Relaxed surfaces of NaCO2 (P21/c)

Miller indices refer to the conventional cell with roughly a = 3.4 Å, b = 5.2 Å, c = 10.3 Å, beta = 92.7°. A slab's termination, or an adsorbate's site, needn't be the most stable one. Unless it was free, the lattice is the bulk crystal's, which may come from another functional.

A (11-1) slab (16 C, 16 Na and 32 O atoms), relaxed in r2SCAN+rVV10:
64
Lattice="6.2374 0 0 -1.672 10.5678 0 0 0 25.4366" pbc="T T F"
O 1.802 10.083 7.627
O 3.462 2.191 8.337
O 0.245 4.264 8.318
C 2.745 10.523 8.298
O 5.102 6.617 8.382
Na -0.247 9.563 8.372
C 0.891 5.301 8.573
Na 3.015 7.595 8.648
Na 4.214 4.391 8.691
C 0.083 6.641 8.667
O 3.767 9.855 8.662
C 4.356 1.45 8.794
O 2.13 5.376 8.798
Na 1.228 2.314 8.927
O 0.726 7.655 9.051
O 5.223 1.792 9.652
O 1.727 0.363 10.207
O 4.559 4.985 11.015
O 3.24 7.366 11.031
Na 4.091 10.387 10.976
C 2.57 0.664 11.086
O 1.717 2.933 11.102
Na 2.291 5.177 11.332
C 5.21 6.001 11.355
C 4.449 7.378 11.373
Na 1.126 8.211 11.357
C 2.548 2.145 11.62
Na 5.575 2.987 11.637
O 1.757 10.455 11.574
O 0.185 6.019 11.678
O -1.143 8.394 11.727
O 3.36 2.43 12.531
O -0.107 1.045 12.906
O 2.724 5.649 13.71
Na 3.916 0.488 13.8
C 0.705 1.33 13.817
O 1.396 8.024 13.758
O -0.176 3.588 13.862
Na 0.455 5.832 14.08
C 3.369 6.665 14.063
C 2.608 8.042 14.082
Na -0.71 8.866 14.104
O 1.536 0.543 14.335
C 0.683 2.812 14.351
O 4.578 6.677 14.406
O 3.26 9.059 14.422
Na 3.727 3.656 14.46
O 1.526 3.112 15.229
O 4.268 1.684 15.785
O 0.855 6.388 16.385
Na 2.025 1.161 16.509
C 5.134 2.025 16.642
O -0.549 8.667 16.639
Na 3.604 9.652 16.746
O 4.051 4.188 16.775
Na 4.804 6.448 16.788
C 1.498 7.402 16.77
C 0.69 8.742 16.863
O 6.028 1.285 17.1
C 5.074 3.52 17.139
Na 1.828 4.48 17.064
O 2.716 7.426 17.054
O 1.336 9.779 17.119
O -0.221 3.96 17.809

A (001) slab (8 C, 8 Na and 16 O atoms), relaxed in r2SCAN+rVV10:
32
Lattice="3.3918 0 0 0 5.2346 0 0 0 33.2797" pbc="T T F"
O 2.471 0.725 7.468
Na 0.743 2.331 7.602
O 2.388 3.83 8.166
C 2.702 5.046 8.285
C 0.055 0.212 9.622
O 0.395 1.414 9.745
Na 2.016 2.908 10.442
O 0.257 4.546 10.474
O 2.365 1.955 12.538
Na 0.595 0.289 12.589
O 2.191 4.031 13.344
C 2.548 2.831 13.42
C 3.284 2.385 14.738
O 0.255 1.186 14.806
O 0.069 3.258 15.623
Na 1.847 4.93 15.554
O 2.213 0.641 17.657
Na 0.436 2.313 17.726
O 2.027 3.804 18.473
C 2.39 5.002 18.542
C 3.127 0.214 19.86
O 0.092 1.414 19.936
Na 1.687 2.907 20.691
O 3.309 4.572 20.741
Na 0.266 0.291 22.838
O 2.025 1.928 22.806
O 1.887 4.031 23.535
C 2.228 2.829 23.658
C 2.972 2.428 24.995
O 3.286 1.213 25.114
Na 1.539 4.948 25.677
O 3.203 3.343 25.811

A (100) slab (16 C, 16 Na and 32 O atoms), relaxed in r2SCAN+rVV10:
64
Lattice="5.2346 0 0 0 10.2528 0 0 0 27.0378" pbc="T T F"
Na 2.812 1.387 7.572
O 4.078 4.435 7.56
Na 5.04 6.513 7.572
O 3.774 9.562 7.56
O 2.078 3.49 7.91
O 0.54 8.617 7.91
C 2.912 4.419 8.018
C 4.94 9.545 8.018
C 0.167 0.566 8.824
C 2.45 5.693 8.824
O 4.545 1.46 9.036
O 3.307 6.587 9.036
O 1.366 0.612 9.201
O 1.252 5.738 9.201
Na 0.298 3.544 9.366
Na 2.32 8.671 9.366
Na 2.883 1.307 10.835
Na 4.969 6.434 10.835
O 4.038 4.229 11.031
O 3.814 9.356 11.031
O 1.97 3.401 11.232
O 0.647 8.527 11.232
C 2.845 4.28 11.422
C 5.007 9.407 11.422
C 0.209 0.442 12.216
C 2.409 5.568 12.216
O 4.568 1.318 12.422
O 3.284 6.445 12.422
O 1.405 0.5 12.591
O 1.212 5.626 12.591
Na 0.288 3.411 12.825
Na 2.329 8.537 12.825
Na 2.905 1.191 14.212
Na 4.947 6.317 14.212
O 4.022 4.103 14.447
O 3.83 9.229 14.447
O 1.951 3.284 14.616
O 0.667 8.41 14.616
C 2.826 4.16 14.822
C 5.026 9.287 14.822
C 0.228 0.322 15.616
C 2.39 5.448 15.616
O 4.588 1.201 15.806
O 3.264 6.328 15.806
O 1.421 0.373 16.007
O 1.197 5.499 16.007
Na 0.266 3.295 16.203
Na 2.351 8.421 16.203
Na 2.915 1.058 17.672
Na 4.937 6.184 17.672
O 3.983 3.991 17.836
O 3.869 9.117 17.836
O 1.928 3.142 18.002
O 0.689 8.268 18.002
C 2.784 4.036 18.213
C 5.068 9.162 18.213
C 0.295 0.184 19.019
C 2.322 5.31 19.019
O 4.695 1.112 19.128
O 3.157 6.238 19.128
O 1.461 0.167 19.478
Na 0.194 3.215 19.466
O 1.157 5.293 19.478
Na 2.423 8.342 19.466
